Relaxed structures from a DFT study of interstitial H near the interface of Si4O5N2 on Si(001)

They can include metastable forms and reference structures, such as a clean host or a free molecule. Learned potentials proposed many of the starting structures, and made any amorphous part.

A periodic cell (H7N22O54Si154, charge -1), relaxed in r2SCAN:
237
Lattice="11.5491 0 0 0 11.5491 0 -0.5436 -0.5228 28.8671" pbc="T T T"
O 10.911 7.297 0.161
O 0.396 11.348 0.295
O 3.302 11.319 0.318
Si 10.3 11.415 0.503
Si 9.295 3.84 0.564
O 5.146 6.023 0.583
Si 4.57 7.534 0.65
Si 4.945 11.251 0.63
Si 2.196 3.557 0.657
Si 5.197 3.282 0.826
Si 9.468 7.448 1.01
Si 2.272 7.587 1.019
Si 1.845 11.348 1.121
Si 9.554 1.787 1.806
O 5.565 8.074 1.82
Si 5.472 5.235 2.032
Si 1.791 5.523 2.024
Si 9.547 9.58 1.966
Si 5.485 1.457 2.132
Si 1.837 1.824 2.233
Si 9.373 5.509 2.222
Si 5.535 9.66 2.288
Si 1.816 9.422 2.382
Si 7.582 1.71 3.264
Si 11.347 1.857 3.406
Si 7.386 5.606 3.414
Si 11.394 5.552 3.423
Si 7.611 9.65 3.401
Si 3.652 5.557 3.504
Si 11.335 9.452 3.516
Si 3.699 1.718 3.631
Si 3.689 9.56 3.741
Si 7.497 3.647 4.723
Si 7.477 7.605 4.715
Si 7.563 -0.069 4.832
Si 11.339 7.488 4.807
Si 11.351 11.45 4.78
Si 3.701 3.682 4.913
Si 11.379 3.699 4.859
Si 3.707 7.505 4.875
Si 3.652 11.444 5.055
Si 9.392 7.535 6.137
Si 1.664 -0.113 6.233
Si 1.748 3.679 6.238
Si 5.651 3.668 6.208
Si 9.412 3.697 6.159
Si 1.729 7.523 6.161
Si 5.632 7.589 6.214
Si 9.464 11.433 6.194
Si 5.65 11.38 6.257
Si 5.654 5.627 7.537
Si 9.417 5.627 7.536
Si 1.654 9.466 7.479
Si 9.41 9.476 7.523
Si 1.729 1.773 7.613
Si 5.633 1.759 7.58
Si 9.456 1.79 7.566
Si 1.748 5.629 7.576
Si 5.471 9.475 7.642
Si 3.697 1.768 8.916
Si 7.538 1.756 8.941
Si 3.714 5.617 8.908
Si 7.532 5.631 8.947
Si 11.353 5.63 8.923
Si 7.48 9.488 8.881
Si 11.344 9.483 8.888
Si 11.365 1.778 8.957
Si 3.354 9.495 9.082
H 1.986 9.506 10.078
Si -0.159 -0.167 10.3
Si 7.537 -0.171 10.309
Si 3.694 -0.106 10.314
Si -0.168 3.694 10.292
Si 3.685 3.679 10.26
Si 7.525 3.681 10.274
Si 3.687 7.533 10.28
Si -0.157 7.588 10.261
Si 7.543 7.592 10.269
Si 9.442 3.644 11.616
Si 1.773 3.658 11.644
Si 5.601 3.688 11.631
Si 1.76 7.556 11.645
Si 5.608 7.647 11.611
Si 9.477 7.604 11.614
Si 1.779 -0.171 11.672
Si 9.47 -0.152 11.668
Si 5.596 -0.139 11.667
Si 9.488 5.616 12.84
Si 5.549 5.694 12.86
Si 5.574 1.766 13.029
Si 1.75 5.591 12.966
Si 1.742 1.748 13.061
Si 9.449 1.758 13.054
Si 1.817 9.463 13.065
Si 5.622 9.527 13.102
Si 9.462 9.495 13.063
Si 7.529 5.77 14.051
Si -0.212 5.431 14.256
Si 3.695 5.671 14.309
Si -0.181 1.716 14.446
Si 7.49 1.732 14.389
Si 3.673 1.817 14.436
Si -0.137 9.42 14.39
Si 3.718 9.462 14.523
Si 7.565 9.624 14.505
Si 7.342 3.86 15.3
Si -0.12 7.365 15.525
Si 7.537 7.553 15.591
Si -0.181 -0.238 15.807
Si 3.743 -0.098 15.816
Si -0.264 3.613 15.847
Si 3.62 3.808 15.751
Si 3.74 7.476 15.87
Si 7.627 -0.016 16.056
Si 9.076 3.861 16.762
Si 5.629 4.446 16.806
Si 9.495 7.089 16.776
Si 5.785 6.799 16.945
Si 1.691 6.881 16.924
Si 1.752 0.175 17.023
H 1.735 1.674 17.053
Si 1.709 4.373 17.066
Si 5.586 -0.04 17.312
N 9.288 5.435 17.42
Si 9.686 -0.04 17.475
O 8.314 2.767 17.805
O 1.374 7.841 18.234
O 5.367 10.113 18.221
N 5.658 1.343 18.442
O 6.045 3.957 18.36
N 9.78 7.638 18.422
O 10.248 1.117 18.536
O 6.283 6.978 18.51
O 9.476 10.241 18.474
Si 6.906 2.603 18.618
O 1.987 3.717 18.56
Si 9.704 6.011 18.95
Si 1.846 -0.054 19.358
Si 9.389 8.938 19.426
O 11.133 5.44 19.466
N 3.561 -0.105 19.627
O 3.416 8.667 19.574
Si 4.43 9.939 19.558
Si 1.806 8.373 19.689
Si 4.544 1.318 19.8
Si 7.137 7.062 19.885
Si 10.871 1.323 20.037
N 1.048 1.488 19.958
Si 1.926 3.039 20.033
N 7.801 8.664 20.019
O 7.402 2.323 20.127
N 8.486 5.924 20.127
N 1.185 9.989 20.057
N 3.487 2.524 20.579
O 1.355 7.101 20.687
O 7.561 -0.303 20.816
Si 0.445 5.7 20.822
O 10.369 9.028 20.773
O 5.412 9.703 20.823
O 10.607 -0.002 20.919
O 10.147 2.502 20.896
H 6.147 6.834 20.938
O 1.326 4.294 20.983
Si 7.017 9.742 21.074
Si 7.048 1.183 21.246
Si -0.102 10.195 21.183
N 5.368 1.153 21.358
Si 9.012 5.645 21.732
N 10.747 5.868 22.033
H 2.896 0.524 22.095
Si 3.878 1.611 22.08
O 8.623 4.155 22.228
Si 9.255 2.672 22.264
O 8.002 1.649 22.467
O 8.097 6.692 22.565
O 7.32 9.271 22.61
O 0.542 10.374 22.674
Si 7.229 7.817 23.323
O 5.64 7.431 23.369
O 10.181 2.452 23.56
O 3.946 2.051 23.651
H 1.247 4.726 23.74
Si 10.957 6.164 23.721
O 10.796 7.751 24.067
Si 1.009 10.893 24.164
H 7.075 4.383 24.336
N 0.859 5.466 24.31
O 3.226 8.093 24.334
O 2.516 -0.065 24.372
O 9.645 5.538 24.464
O 0.056 0.559 24.628
Si 4.706 7.516 24.689
Si 3.582 1.043 24.92
Si 10.489 1.675 24.941
N 7.833 7.752 24.925
N 0.876 9.487 25.126
N 7.107 4.955 25.168
Si 8.382 6.089 25.323
Si 10.902 8.759 25.341
O 4.915 0.273 25.421
O 4.599 6.029 25.37
O 9.788 9.922 25.426
Si 2.196 8.506 25.542
O 9.209 0.928 25.597
N 5.375 8.624 25.821
O 11.005 2.793 25.975
Si 1.347 5.552 25.967
Si 7.056 8.835 26.039
N 7.271 10.557 26.022
O 3.027 1.954 26.136
Si 5.73 5.146 26.167
O 1.81 7.081 26.214
Si 8.899 11.022 26.242
O 2.476 4.472 26.39
O 2.958 9.39 26.647
Si 5.93 -0.079 26.657
O 10.878 7.917 26.715
N 5.094 3.674 26.789
N 8.867 6.159 26.946
Si 3.4 3.291 27.018
N 0.002 5.26 27.007
Si 4.45 9.105 27.175
O 6.49 1.302 27.297
Si -0.394 3.619 27.351
O 6.292 6.04 27.412
Si 10.456 6.515 27.428
O 7.451 8.384 27.555
O 9.229 11.014 27.831
Si 6.077 2.756 27.928
N 5.098 10.54 27.881
Si 7.624 6.798 27.955
O 0.727 2.834 28.196
O 4.361 7.883 28.208
O 9.887 3.595 28.315
O 7.434 3.453 28.461
H 1.212 7.305 28.529
N 3.19 2.989 28.729

A periodic cell (H7N22O54Si154, charge -1), relaxed in r2SCAN:
237
Lattice="11.5491 0 0 0 11.5491 0 -0.5436 -0.5228 28.8671" pbc="T T T"
O 10.927 7.287 0.15
O 0.426 11.333 0.266
O 3.326 11.315 0.309
Si 10.333 11.406 0.487
Si 9.316 3.836 0.551
O 5.165 6.019 0.579
Si 4.588 7.53 0.642
Si 4.968 11.251 0.622
Si 2.208 3.558 0.652
Si 5.208 3.28 0.819
Si 9.486 7.443 1
Si 2.291 7.58 1.009
Si 1.868 11.343 1.104
Si 9.593 1.778 1.78
O 5.587 8.073 1.808
Si 5.489 5.231 2.028
Si 1.81 5.52 2.02
Si 9.576 9.575 1.951
Si 5.51 1.453 2.121
Si 1.856 1.819 2.215
Si 9.397 5.505 2.214
Si 5.559 9.658 2.276
Si 1.838 9.418 2.369
Si 7.626 1.716 3.219
Si 11.373 1.847 3.395
Si 7.41 5.594 3.403
Si 11.418 5.551 3.42
Si 7.643 9.645 3.377
Si 3.669 5.553 3.499
Si 11.359 9.446 3.506
Si 3.718 1.719 3.613
Si 3.711 9.556 3.726
Si 7.525 3.624 4.699
Si 7.519 7.602 4.69
Si 7.619 -0.056 4.782
Si 11.395 3.689 4.845
Si 11.371 7.49 4.807
Si 11.385 11.44 4.772
Si 3.722 3.675 4.903
Si 3.719 7.505 4.865
Si 3.665 11.443 5.033
Si 9.43 3.691 6.147
Si 9.424 7.525 6.134
Si 5.698 -0.103 6.175
Si 9.496 -0.109 6.182
Si 5.687 3.65 6.177
Si 1.764 3.671 6.22
Si 1.753 7.524 6.178
Si 5.663 7.554 6.172
Si 1.688 11.426 6.241
Si 5.689 5.599 7.502
Si 9.437 5.616 7.533
Si 1.719 9.464 7.526
Si 5.663 9.508 7.503
Si 9.462 9.476 7.504
Si 1.731 1.771 7.604
Si 5.634 1.763 7.58
Si 9.459 1.789 7.562
Si 1.752 5.616 7.56
Si 3.747 5.569 8.827
Si 3.704 9.544 8.789
Si 3.684 1.746 8.913
Si 7.539 1.758 8.936
Si 7.546 5.629 8.937
Si 11.371 5.623 8.921
Si 7.552 9.494 8.9
Si 11.376 9.486 8.902
Si 11.367 1.776 8.954
Si 4.019 7.573 9.947
Si -0.185 -0.162 10.315
Si 3.651 -0.176 10.282
Si 7.52 -0.161 10.314
Si -0.184 3.693 10.295
Si 3.677 3.674 10.256
Si 7.516 3.681 10.265
Si 7.546 7.587 10.27
Si 11.323 7.582 10.263
H 2.721 7.558 10.962
Si 9.422 3.644 11.616
Si 1.757 3.672 11.637
Si 5.586 3.688 11.622
Si 9.45 7.601 11.631
Si 5.635 7.66 11.597
Si 1.748 -0.167 11.688
Si 5.556 -0.159 11.657
Si 9.44 -0.153 11.688
Si 1.398 7.579 11.924
Si 9.452 5.611 12.847
Si 5.497 5.699 12.836
Si 5.542 1.761 13.014
Si 1.676 5.56 13.03
Si 1.722 1.765 13.06
Si 9.418 1.764 13.059
Si 5.58 9.525 13.106
Si 9.417 9.495 13.081
Si 1.734 9.518 13.151
Si 7.475 5.78 14.04
Si 11.266 5.413 14.299
Si 3.661 5.687 14.309
Si -0.214 1.718 14.45
Si 7.455 1.733 14.387
Si 3.65 1.819 14.436
Si -0.212 9.445 14.444
Si 3.683 9.464 14.537
Si 7.517 9.632 14.518
Si 7.298 3.867 15.295
Si -0.162 7.368 15.534
Si 7.495 7.553 15.591
Si 3.583 3.815 15.748
Si -0.243 -0.21 15.842
Si 3.702 -0.093 15.824
Si 11.24 3.594 15.878
Si 3.702 7.479 15.88
Si 7.586 -0.012 16.061
Si 9.034 3.862 16.764
Si 5.589 4.454 16.807
Si 9.454 7.094 16.78
Si 1.649 6.884 16.93
Si 1.709 0.185 17.031
Si 5.751 6.803 16.955
H 1.702 1.684 17.058
Si 1.671 4.374 17.07
Si 5.549 -0.036 17.315
N 9.25 5.436 17.422
Si 9.639 -0.012 17.5
O 8.265 2.766 17.797
O 1.34 7.852 18.235
O 5.337 10.118 18.225
N 5.622 1.345 18.446
O 6.002 3.959 18.36
N 9.743 7.641 18.426
O 6.258 6.981 18.518
O 9.447 10.25 18.482
O 10.19 1.133 18.576
Si 6.865 2.607 18.62
O 1.968 3.719 18.561
Si 9.675 6.012 18.95
Si 1.816 -0.048 19.362
Si 9.361 8.945 19.43
O 11.109 5.446 19.459
N 3.531 -0.102 19.633
O 3.388 8.67 19.577
Si 4.401 9.943 19.564
Si 1.778 8.38 19.69
Si 4.514 1.319 19.804
Si 7.114 7.064 19.892
N 1.019 1.494 19.965
Si 1.901 3.042 20.035
N 7.774 8.668 20.026
Si 10.842 1.331 20.061
O 7.368 2.332 20.128
N 8.462 5.923 20.132
N 1.156 9.995 20.057
N 3.462 2.529 20.582
O 1.332 7.106 20.684
O 7.534 -0.295 20.817
Si 0.423 5.704 20.814
O 10.344 9.034 20.777
O 5.386 9.708 20.827
O 10.587 0.006 20.946
O 10.124 2.516 20.915
H 6.126 6.833 20.947
O 1.304 4.299 20.98
Si 6.992 9.75 21.078
Si 7.021 1.191 21.247
Si -0.124 10.198 21.19
N 5.341 1.154 21.36
Si 8.996 5.649 21.734
N 10.731 5.867 22.028
H 2.865 0.539 22.102
Si 3.854 1.619 22.083
O 8.597 4.165 22.243
Si 9.226 2.682 22.278
O 7.971 1.658 22.47
O 8.095 6.707 22.564
O 7.301 9.283 22.614
O 0.538 10.364 22.674
Si 7.224 7.826 23.323
O 5.639 7.428 23.367
O 10.156 2.458 23.57
O 3.935 2.057 23.654
H 1.257 4.735 23.72
Si 10.957 6.164 23.713
O 10.802 7.751 24.059
Si 1.009 10.893 24.16
H 7.076 4.391 24.326
N 0.863 5.467 24.296
O 3.229 8.097 24.331
O 2.517 -0.067 24.374
O 9.648 5.54 24.461
O 0.056 0.563 24.61
Si 4.707 7.517 24.687
Si 3.582 1.042 24.92
Si 10.49 1.676 24.94
N 7.836 7.756 24.922
N 0.88 9.489 25.125
N 7.109 4.96 25.161
Si 8.384 6.093 25.317
Si 10.907 8.759 25.333
O 4.921 0.275 25.412
O 4.6 6.032 25.372
O 9.792 9.922 25.41
Si 2.199 8.509 25.54
O 9.217 0.929 25.606
N 5.379 8.627 25.816
O 11.025 2.789 25.967
Si 1.356 5.552 25.952
Si 7.06 8.837 26.037
N 7.279 10.557 26.015
O 3.033 1.95 26.14
Si 5.735 5.149 26.164
O 1.815 7.08 26.206
Si 8.907 11.017 26.235
O 2.483 4.47 26.379
Si 5.939 -0.077 26.647
O 2.962 9.39 26.647
O 10.882 7.918 26.708
N 5.103 3.675 26.784
N 8.873 6.162 26.939
Si 3.409 3.291 27.013
N 0.011 5.261 26.991
Si 4.456 9.107 27.169
O 6.5 1.304 27.285
Si -0.381 3.622 27.339
O 6.3 6.04 27.409
Si 10.464 6.513 27.416
O 7.454 8.386 27.553
O 9.244 10.995 27.822
Si 6.087 2.755 27.921
N 5.111 10.54 27.871
Si 7.632 6.799 27.951
O 0.736 2.842 28.193
O 4.372 7.883 28.202
O 9.893 3.602 28.292
O 7.443 3.447 28.464
H 1.226 7.299 28.521
N 3.201 2.991 28.724

A periodic cell (H7N22O54Si154, net moment 1 μB), relaxed in r2SCAN:
237
Lattice="11.5491 0 0 0 11.5491 0 -0.5436 -0.5228 28.8671" pbc="T T T"
O 10.909 7.295 0.163
O 0.393 11.349 0.298
O 3.302 11.322 0.321
Si 10.298 11.418 0.496
Si 9.293 3.843 0.565
O 5.148 6.023 0.587
Si 4.57 7.534 0.649
Si 4.944 11.251 0.622
Si 2.194 3.556 0.65
Si 5.196 3.282 0.821
Si 9.464 7.447 1.002
Si 2.269 7.586 1.011
Si 1.843 11.349 1.117
Si 9.555 1.788 1.806
O 5.552 8.07 1.835
Si 5.469 5.234 2.032
Si 1.787 5.524 2.017
Si 9.546 9.579 1.958
Si 5.483 1.456 2.13
Si 1.834 1.825 2.228
Si 9.369 5.515 2.225
Si 5.531 9.661 2.283
Si 1.814 9.42 2.375
Si 7.579 1.716 3.26
Si 11.346 1.86 3.404
Si 7.382 5.604 3.416
Si 11.395 5.554 3.42
Si 7.61 9.651 3.391
Si 3.645 5.556 3.499
Si 11.332 9.453 3.509
Si 3.695 1.723 3.625
Si 3.685 9.563 3.735
Si 7.496 3.647 4.728
Si 7.487 7.61 4.708
Si 7.572 -0.069 4.821
Si 11.341 7.493 4.803
Si 11.35 11.449 4.775
Si 3.697 3.683 4.911
Si 11.375 3.701 4.855
Si 3.694 7.508 4.866
Si 3.637 11.446 5.045
Si 9.396 7.53 6.136
Si 1.659 -0.106 6.236
Si 9.467 -0.109 6.192
Si 1.744 3.681 6.232
Si 5.645 3.669 6.207
Si 9.412 3.698 6.16
Si 1.726 7.522 6.166
Si 5.626 7.556 6.191
Si 5.645 11.419 6.23
Si 5.652 5.619 7.547
Si 9.417 5.627 7.539
Si 1.671 9.472 7.488
Si 9.422 9.476 7.509
Si 1.721 1.78 7.611
Si 5.629 1.769 7.59
Si 9.454 1.792 7.569
Si 1.742 5.626 7.574
Si 5.594 9.478 7.566
Si 3.684 1.769 8.913
Si 7.538 1.76 8.944
Si 3.703 5.615 8.906
Si 7.534 5.628 8.949
Si 11.353 5.63 8.925
Si 3.53 9.495 8.948
Si 7.519 9.489 8.915
Si 11.345 9.483 8.89
Si 11.363 1.78 8.959
H 2.232 9.483 9.979
Si -0.16 -0.163 10.307
Si 7.535 -0.158 10.322
Si 3.683 -0.117 10.306
Si -0.174 3.696 10.296
Si 3.682 3.677 10.269
Si 7.523 3.682 10.279
Si 3.682 7.544 10.275
Si -0.16 7.587 10.267
Si 7.542 7.581 10.282
Si 9.439 3.645 11.621
Si 1.768 3.659 11.645
Si 5.599 3.687 11.633
Si 9.477 7.607 11.627
Si 5.604 7.657 11.621
Si 1.776 -0.156 11.693
Si 9.47 -0.154 11.681
Si 5.588 -0.149 11.674
Si 1.758 7.544 11.661
Si 9.484 5.615 12.845
Si 5.538 5.693 12.859
Si 5.566 1.767 13.029
Si 1.749 5.582 12.977
Si 1.742 1.761 13.074
Si 9.447 1.761 13.059
Si 1.816 9.463 13.073
Si 5.62 9.527 13.117
Si 9.457 9.495 13.075
Si 7.521 5.777 14.049
Si -0.218 5.434 14.262
Si 3.692 5.673 14.318
Si 7.486 1.729 14.389
Si 3.674 1.816 14.446
Si -0.141 9.42 14.396
Si -0.186 1.713 14.453
Si 3.716 9.462 14.533
Si 7.563 9.627 14.517
Si 7.333 3.862 15.295
Si -0.123 7.366 15.531
Si 7.532 7.552 15.596
Si -0.181 -0.24 15.813
Si 3.738 -0.099 15.824
Si 3.614 3.809 15.758
Si -0.265 3.613 15.85
Si 3.735 7.476 15.879
Si 7.624 -0.013 16.063
Si 9.069 3.861 16.76
Si 5.626 4.447 16.809
Si 9.49 7.088 16.782
Si 1.685 6.882 16.935
Si 1.749 0.174 17.033
H 1.731 1.673 17.047
Si 5.781 6.801 16.953
Si 1.704 4.374 17.075
Si 5.582 -0.041 17.32
N 9.287 5.433 17.418
Si 9.684 -0.042 17.482
O 8.305 2.762 17.792
O 1.367 7.847 18.236
O 5.364 10.11 18.219
N 5.653 1.343 18.441
O 6.044 3.956 18.357
N 9.775 7.636 18.422
O 10.247 1.118 18.534
O 6.282 6.976 18.512
O 9.471 10.236 18.47
Si 6.903 2.6 18.618
O 1.984 3.711 18.56
Si 9.701 6.008 18.953
Si 1.844 -0.056 19.369
Si 9.385 8.936 19.43
O 11.132 5.44 19.463
N 3.56 -0.105 19.625
O 3.413 8.665 19.57
Si 4.427 9.937 19.561
Si 1.804 8.373 19.695
Si 4.541 1.318 19.803
Si 7.135 7.059 19.891
Si 10.868 1.323 20.04
N 1.046 1.486 19.959
Si 1.923 3.037 20.038
N 7.797 8.662 20.021
O 7.404 2.318 20.122
N 8.483 5.921 20.128
N 1.183 9.989 20.064
N 3.485 2.523 20.58
O 1.354 7.099 20.686
O 7.558 -0.305 20.813
Si 0.443 5.699 20.823
O 10.368 9.026 20.773
O 5.41 9.701 20.823
O 10.6 -0.005 20.915
O 10.145 2.504 20.894
H 6.14 6.829 20.94
O 1.323 4.292 20.982
Si 7.015 9.741 21.077
Si 7.049 1.181 21.246
Si -0.107 10.195 21.189
N 5.368 1.155 21.357
Si 9.01 5.643 21.735
N 10.745 5.867 22.033
H 2.899 0.523 22.097
Si 3.879 1.612 22.084
O 8.62 4.154 22.23
Si 9.254 2.672 22.265
O 8.002 1.647 22.465
O 8.095 6.693 22.563
O 7.318 9.271 22.611
O 0.534 10.377 22.678
Si 7.227 7.816 23.323
O 5.639 7.43 23.369
O 10.184 2.451 23.559
O 3.946 2.052 23.654
H 1.242 4.718 23.744
Si 10.957 6.163 23.721
O 10.798 7.748 24.071
Si 1.006 10.895 24.169
H 7.072 4.382 24.335
N 0.858 5.463 24.31
O 3.224 8.095 24.336
O 2.515 -0.066 24.373
O 9.644 5.536 24.462
O 0.057 0.562 24.637
Si 4.704 7.515 24.687
Si 3.58 1.042 24.92
Si 10.486 1.676 24.942
N 7.833 7.75 24.925
N 0.875 9.488 25.13
N 7.105 4.954 25.167
Si 8.381 6.086 25.321
Si 10.902 8.759 25.343
O 4.914 0.274 25.422
O 4.595 6.03 25.371
O 9.786 9.921 25.427
Si 2.194 8.506 25.543
O 9.204 0.929 25.594
N 5.375 8.622 25.822
O 10.992 2.796 25.979
Si 1.346 5.552 25.965
Si 7.056 8.834 26.037
N 7.27 10.556 26.023
O 3.026 1.952 26.138
Si 5.728 5.147 26.164
O 1.807 7.081 26.216
Si 8.897 11.022 26.237
O 2.474 4.473 26.394
Si 5.931 -0.078 26.654
O 10.874 7.919 26.72
O 2.956 9.385 26.654
N 5.093 3.674 26.79
N 8.865 6.156 26.946
Si 3.399 3.29 27.014
N 0.003 5.261 27.011
Si 4.45 9.105 27.172
O 6.49 1.3 27.3
Si -0.397 3.622 27.351
O 6.288 6.037 27.414
Si 10.454 6.515 27.426
O 7.45 8.384 27.555
O 9.226 11.018 27.829
Si 6.078 2.756 27.923
Si 7.62 6.797 27.949
N 5.098 10.541 27.881
O 0.723 2.832 28.194
O 4.37 7.89 28.219
O 9.893 3.603 28.331
O 7.432 3.452 28.466
H 1.206 7.309 28.523
N 3.189 2.988 28.729

A periodic cell (H7N22O54Si154, net moment 1 μB), relaxed in r2SCAN:
237
Lattice="11.5491 0 0 0 11.5491 0 -0.5436 -0.5228 28.8671" pbc="T T T"
O 10.929 7.292 0.157
O 0.422 11.343 0.283
O 3.326 11.322 0.32
Si 10.328 11.413 0.488
Si 9.317 3.843 0.554
O 5.166 6.025 0.586
Si 4.589 7.536 0.648
Si 4.969 11.254 0.621
Si 2.209 3.561 0.653
Si 5.209 3.283 0.819
Si 9.487 7.448 0.999
Si 2.29 7.587 1.009
Si 1.867 11.349 1.111
Si 9.594 1.788 1.786
O 5.575 8.072 1.832
Si 5.49 5.235 2.029
Si 1.811 5.527 2.019
Si 9.576 9.579 1.952
Si 5.51 1.457 2.126
Si 1.858 1.825 2.223
Si 9.4 5.513 2.217
Si 5.558 9.663 2.28
Si 1.839 9.422 2.372
Si 7.623 1.72 3.227
Si 11.374 1.856 3.4
Si 7.412 5.6 3.405
Si 11.421 5.557 3.422
Si 7.642 9.652 3.378
Si 3.669 5.558 3.499
Si 11.359 9.454 3.507
Si 3.718 1.722 3.619
Si 3.71 9.566 3.731
Si 7.532 3.634 4.704
Si 7.524 7.608 4.691
Si 7.62 -0.054 4.789
Si 11.4 3.698 4.85
Si 11.374 7.497 4.806
Si 11.385 11.447 4.774
Si 3.723 3.681 4.905
Si 3.722 7.512 4.864
Si 3.665 11.448 5.042
Si 9.427 7.53 6.133
Si 1.687 -0.114 6.245
Si 5.701 -0.102 6.181
Si 9.5 -0.106 6.185
Si 5.687 3.65 6.178
Si 1.767 3.678 6.227
Si 9.436 3.696 6.152
Si 1.756 7.531 6.175
Si 5.668 7.556 6.168
Si 5.703 5.6 7.5
Si 9.443 5.624 7.534
Si 1.723 9.471 7.524
Si 5.671 9.508 7.502
Si 9.468 9.479 7.506
Si 1.736 1.779 7.61
Si 5.642 1.765 7.584
Si 9.467 1.792 7.566
Si 1.762 5.627 7.565
Si 3.759 5.578 8.833
Si 3.705 9.556 8.789
Si 3.691 1.753 8.918
Si 7.548 1.758 8.939
Si 7.555 5.625 8.941
Si 11.377 5.625 8.926
Si -0.169 9.49 8.907
Si 7.559 9.492 8.905
Si 11.375 1.779 8.957
Si 4.024 7.596 9.963
Si -0.174 -0.159 10.317
Si 3.666 -0.17 10.285
Si 7.532 -0.16 10.317
Si -0.175 3.694 10.297
Si 3.692 3.68 10.261
Si 7.528 3.68 10.272
Si 7.558 7.58 10.273
Si 11.328 7.584 10.266
H 2.729 7.549 10.965
Si 9.434 3.644 11.622
Si 1.768 3.665 11.636
Si 5.601 3.685 11.628
Si 9.454 7.603 11.64
Si 5.648 7.661 11.61
Si 1.761 -0.173 11.689
Si 5.57 -0.157 11.661
Si 9.455 -0.154 11.69
Si 1.414 7.558 11.921
Si 5.511 5.695 12.842
Si 9.462 5.609 12.854
Si 5.557 1.76 13.02
Si 1.694 5.541 13.04
Si 1.739 1.758 13.063
Si 9.435 1.762 13.063
Si 5.598 9.529 13.111
Si 9.432 9.497 13.085
Si 1.753 9.511 13.153
Si 7.489 5.776 14.047
Si -0.269 5.408 14.306
Si 3.675 5.679 14.318
Si 7.471 1.728 14.391
Si 3.666 1.813 14.442
Si -0.196 1.712 14.452
Si -0.198 9.441 14.45
Si 3.702 9.457 14.542
Si 7.536 9.628 14.523
Si 7.312 3.862 15.297
Si -0.147 7.362 15.542
Si 7.512 7.549 15.597
Si -0.218 -0.215 15.845
Si 3.721 -0.098 15.828
Si 3.597 3.808 15.755
Si -0.294 3.591 15.879
Si 3.718 7.473 15.889
Si 7.603 -0.013 16.069
Si 9.045 3.856 16.77
Si 5.606 4.446 16.813
Si 9.468 7.085 16.789
Si 1.664 6.878 16.94
Si 1.731 0.177 17.038
Si 5.767 6.799 16.961
H 1.725 1.676 17.052
Si 1.686 4.368 17.079
Si 5.564 -0.041 17.325
N 9.265 5.429 17.425
Si 9.656 -0.025 17.505
O 8.276 2.757 17.794
O 1.354 7.848 18.239
O 5.347 10.11 18.223
N 5.634 1.341 18.448
O 6.018 3.954 18.361
N 9.756 7.634 18.428
O 6.272 6.975 18.519
O 9.459 10.238 18.479
O 10.21 1.127 18.567
Si 6.878 2.6 18.626
O 1.979 3.709 18.563
Si 9.687 6.005 18.959
Si 1.83 -0.055 19.373
Si 9.372 8.937 19.436
O 11.122 5.44 19.462
N 3.545 -0.107 19.633
O 3.401 8.664 19.575
Si 4.414 9.936 19.567
Si 1.791 8.374 19.697
Si 4.526 1.315 19.811
Si 7.124 7.059 19.899
N 1.032 1.487 19.965
Si 1.913 3.036 20.042
N 7.785 8.663 20.027
Si 10.854 1.326 20.061
O 7.383 2.326 20.13
N 8.472 5.918 20.135
N 1.169 9.989 20.062
N 3.474 2.524 20.585
O 1.343 7.099 20.686
O 7.546 -0.3 20.815
Si 0.433 5.698 20.822
O 10.357 9.027 20.778
O 5.399 9.702 20.827
O 10.594 -0.003 20.937
O 10.134 2.51 20.911
H 6.131 6.828 20.948
O 1.314 4.293 20.982
Si 7.004 9.746 21.082
Si -0.114 10.193 21.195
Si 7.035 1.185 21.253
N 5.354 1.151 21.364
Si 9.004 5.645 21.741
N 10.74 5.865 22.032
H 2.882 0.532 22.105
Si 3.868 1.615 22.09
O 8.607 4.159 22.242
Si 9.24 2.677 22.278
O 7.988 1.651 22.473
O 8.099 6.703 22.565
O 7.313 9.28 22.616
O 0.543 10.367 22.678
Si 7.231 7.824 23.327
O 5.645 7.431 23.371
O 10.172 2.458 23.569
O 3.943 2.057 23.659
H 1.251 4.722 23.734
Si 10.963 6.165 23.718
O 10.808 7.751 24.065
Si 1.015 10.894 24.166
H 7.079 4.389 24.333
N 0.867 5.466 24.303
O 3.233 8.101 24.337
O 2.524 -0.068 24.378
O 9.652 5.54 24.463
O 0.064 0.563 24.619
Si 4.712 7.519 24.69
Si 3.587 1.043 24.924
Si 10.498 1.677 24.942
N 7.841 7.755 24.927
N 0.885 9.491 25.131
N 7.113 4.959 25.167
Si 8.389 6.092 25.321
Si 10.912 8.76 25.338
O 4.926 0.278 25.419
O 4.604 6.035 25.377
O 9.796 9.923 25.416
Si 2.204 8.509 25.545
O 9.221 0.933 25.606
N 5.385 8.628 25.822
O 11.028 2.792 25.972
Si 1.359 5.554 25.958
Si 7.066 8.838 26.04
N 7.283 10.56 26.021
O 3.037 1.95 26.146
Si 5.738 5.152 26.166
O 1.819 7.082 26.212
Si 8.912 11.021 26.236
O 2.485 4.471 26.387
Si 5.945 -0.073 26.651
O 10.885 7.92 26.714
O 2.966 9.386 26.657
N 5.105 3.677 26.79
N 8.876 6.161 26.945
Si 3.412 3.292 27.014
N 0.015 5.263 27.001
Si 4.462 9.11 27.173
O 6.505 1.306 27.296
Si -0.38 3.624 27.342
O 6.301 6.041 27.416
Si 10.468 6.515 27.419
O 7.46 8.388 27.557
O 9.246 11.004 27.826
Si 6.09 2.759 27.923
N 5.114 10.546 27.877
Si 7.634 6.801 27.95
O 0.731 2.839 28.202
O 4.386 7.895 28.219
O 9.894 3.604 28.299
O 7.441 3.454 28.477
H 1.225 7.308 28.522
N 3.202 2.994 28.729
